Relaxed surfaces of NaGdO2 (R-3m)

Miller indices refer to the conventional cell with roughly a = 3.5 Å, c = 16.6 Å. A slab's termination, or an adsorbate's site, needn't be the most stable one. Unless it was free, the lattice is the bulk crystal's, which may come from another functional.

A (10-14) slab (6 Gd, 6 Na and 12 O atoms), relaxed in r2SCAN:
24
Lattice="3.4638 0 0 0 6.8149 0 0 0 27.7461" pbc="T T F"
Na 0 0.097 7.829
O 1.732 1.924 7.809
Gd 0 3.357 7.868
O 1.732 4.959 7.939
O 0 3.618 10.08
Na 1.732 1.769 10.248
Gd 1.732 5.202 10.199
O 0 6.727 10.353
O 1.732 5.37 12.542
Na 0 3.526 12.65
Gd 0 0.102 12.666
O 1.732 1.662 12.767
O 0 0.325 14.979
Gd 1.732 1.885 15.08
Na 1.732 5.276 15.096
O 0 3.432 15.204
O 1.732 2.075 17.393
Na 0 0.218 17.498
Gd 0 3.601 17.547
O 1.732 5.185 17.666
O 0 3.843 19.808
O 0 0.064 19.937
Na 1.732 1.89 19.917
Gd 1.732 5.445 19.878

A (0001) slab (6 Gd, 6 Na and 12 O atoms), relaxed in r2SCAN:
24
Lattice="3.4638 0 0 0 5.9994 0 0 0 31.9334" pbc="T T F"
Na 1.732 3.119 8.046
O 0 2.1 9.179
O 1.732 4.886 9.392
Gd 1.732 0.945 10.318
Gd 0 3.979 10.6
O 0 0.044 11.599
O 1.732 2.897 11.685
Na 0 1.917 13.168
Na 1.732 5.056 13.254
O 1.732 0.974 14.798
O 0 4.029 14.76
Gd 1.732 3 15.917
Gd 0 -0.001 16.016
O 0 2.026 17.135
O 1.732 4.97 17.173
Na 0 3.942 18.679
Na 1.732 1.082 18.765
O 0 0.103 20.248
O 1.732 2.956 20.334
Gd 1.732 5.02 21.333
Gd 0 2.055 21.615
O 0 4.114 22.541
O 1.732 0.9 22.754
Na 0 5.881 23.887

A (10-17) slab (12 Gd, 12 Na and 24 O atoms), relaxed in r2SCAN:
48
Lattice="6.9275 0 0 -1.7319 8.9127 0 0 0 26.5226" pbc="T T F"
Na 1.729 1.982 7.743
O 0.1 0.499 8.343
O 3.365 0.5 8.338
Gd 3.465 7.982 8.652
Gd 0.004 7.849 8.825
O 1.787 6.507 9.066
O 5.145 6.514 9.074
Na -0.066 4.811 9.622
Na 3.492 4.897 9.613
O 1.726 2.977 10.033
O 5.2 3.002 10.216
Gd -0.016 1.47 10.406
Gd 3.482 1.484 10.392
O 3.462 8.836 10.711
O 0.006 8.826 10.824
Na 1.79 7.103 11.452
Na 5.14 7.086 11.456
O -0.008 5.311 12.003
O 3.468 5.331 12.067
Gd 1.732 3.809 12.285
Gd 5.195 3.776 12.359
O 0.026 2.267 12.62
O 3.44 2.267 12.612
Na 1.736 0.513 13.226
Na 5.191 0.508 13.297
O 1.755 7.667 13.911
O 5.17 7.667 13.903
Gd 3.464 6.125 14.238
Gd 0.001 6.157 14.164
O 1.727 4.602 14.456
O 5.203 4.622 14.52
Na 0.056 2.848 15.066
Na 3.406 2.831 15.071
O 5.19 1.107 15.699
O 1.734 1.097 15.811
Gd 1.713 8.449 16.13
Gd 5.211 8.464 16.117
O -0.004 6.931 16.307
O 3.469 6.956 16.49
Na 1.703 5.036 16.909
Na 5.262 5.122 16.9
O 0.05 3.419 17.449
O 3.408 3.426 17.457
Gd 5.192 2.084 17.698
Gd 1.73 1.951 17.871
O -0.1 0.521 18.179
O 3.563 0.52 18.185
Na 3.466 7.951 18.779

A (20-25) slab (16 Gd, 16 Na and 32 O atoms), relaxed in r2SCAN:
64
Lattice="6.9275 0 0 1.7319 12.1153 0 0 0 26.3095" pbc="T T F"
Na 1.732 1.743 7.95
O 3.368 3.299 8.098
O 7.022 3.298 8.099
Gd 5.195 4.493 8.424
Gd 1.731 4.746 8.427
O 3.511 6.183 8.879
O 6.876 6.181 8.879
Na 5.194 7.95 9.085
Na 1.737 8.02 9.167
O 6.93 9.74 9.457
O 3.46 9.757 9.455
Gd 1.715 11.128 9.798
Gd 5.21 11.114 9.794
O 1.731 0.61 10.019
O 5.192 0.554 10.176
Na 3.512 2.471 10.342
Na 6.88 2.475 10.345
O 5.196 4.322 10.66
O 1.732 4.403 10.659
Gd 3.475 5.86 11.115
Gd 6.916 5.858 11.114
O 1.731 7.33 11.584
O 5.195 7.324 11.651
Na 3.477 9.138 11.841
Na 6.913 9.121 11.843
O 1.747 10.996 12.006
O 5.181 10.993 12.003
Gd 1.733 0.446 12.39
Gd 5.194 0.412 12.429
O 3.46 1.891 12.84
O 6.929 1.89 12.839
Na 1.732 3.727 13.151
Na 5.195 3.7 13.159
O 3.467 5.536 13.469
O 6.926 5.537 13.47
Gd 1.733 7.015 13.88
Gd 5.195 6.981 13.92
O 3.479 8.549 14.307
O 6.912 8.546 14.303
Na 1.747 10.421 14.467
Na 5.183 10.404 14.469
O 1.733 0.103 14.659
O 5.197 0.097 14.725
Gd 3.453 1.568 15.195
Gd 6.939 1.569 15.195
O 1.732 3.105 15.65
O 5.195 3.024 15.65
Na 3.416 4.956 15.968
Na 6.975 4.952 15.964
O 1.735 6.873 16.133
O 5.196 6.817 16.29
Gd 3.45 8.428 16.515
Gd 6.944 8.414 16.511
O 1.729 9.802 16.852
O 5.2 9.785 16.854
Na 6.923 11.522 17.143
Na 3.466 11.593 17.224
O 3.416 1.244 17.43
O 6.979 1.246 17.43
Gd 5.196 2.681 17.882
Gd 1.732 2.934 17.886
O 3.559 4.127 18.212
O 6.833 4.128 18.21
Na 5.195 5.684 18.361
